Relaxed structures: Pnnm RuSb2(010) on P42/mnm MgF2(110)

2 cells of RuSb2(010) on 2 of MgF2(110), with [100] along [001]; the film is strained by +1.6% and +1.3% in the plane and −0.6% along its normal. The learned potential PET-MAD placed the film on the substrate, for up to three pairs of terminations. DFT then relaxed up to 6 Å on each side of the interface, with the rest of the substrate held and the rest of the film rigid, and the same atoms of each slab alone.

The strained slab of Pnnm RuSb2(010) alone (14 Ru and 28 Sb atoms), relaxed in r2SCAN+rVV10:
42
Lattice="6.0533 0 0 0 6.4861 0 0 0 35.84" pbc="T T F"
Sb 5.699 3.242 6.906
Sb 5.699 6.485 6.906
Ru 3.914 1.621 8.035
Ru 3.914 4.864 8.035
Sb 1.926 3.242 8.779
Sb 1.926 6.485 8.779
Sb 4.988 1.621 10.295
Sb 4.988 4.864 10.295
Ru 0.83 -0.001 11.21
Ru 0.83 3.242 11.21
Sb 2.732 1.619 12.145
Sb 2.732 4.862 12.145
Sb 5.755 0.004 13.609
Sb 5.755 3.247 13.609
Ru 3.842 1.626 14.54
Ru 3.842 4.869 14.54
Sb 1.931 0.008 15.475
Sb 1.931 3.251 15.475
Sb 4.96 1.629 16.934
Sb 4.96 4.872 16.934
Ru 0.818 0.003 17.87
Ru 0.818 3.246 17.87
Sb 2.732 1.619 18.801
Sb 2.732 4.862 18.801
Sb 5.755 0.004 20.266
Sb 5.755 3.247 20.266
Ru 3.842 1.626 21.197
Ru 3.842 4.869 21.197
Sb 1.931 0.008 22.132
Sb 1.931 3.251 22.132
Sb 4.96 1.629 23.59
Sb 4.96 4.872 23.59
Ru 0.808 0.007 24.529
Ru 0.808 3.25 24.529
Sb 2.718 1.631 25.435
Sb 2.718 4.875 25.435
Sb 5.752 0.005 26.964
Sb 5.752 3.249 26.964
Ru 3.73 1.631 27.774
Ru 3.73 4.874 27.774
Sb 1.879 0.001 28.91
Sb 1.879 3.244 28.91
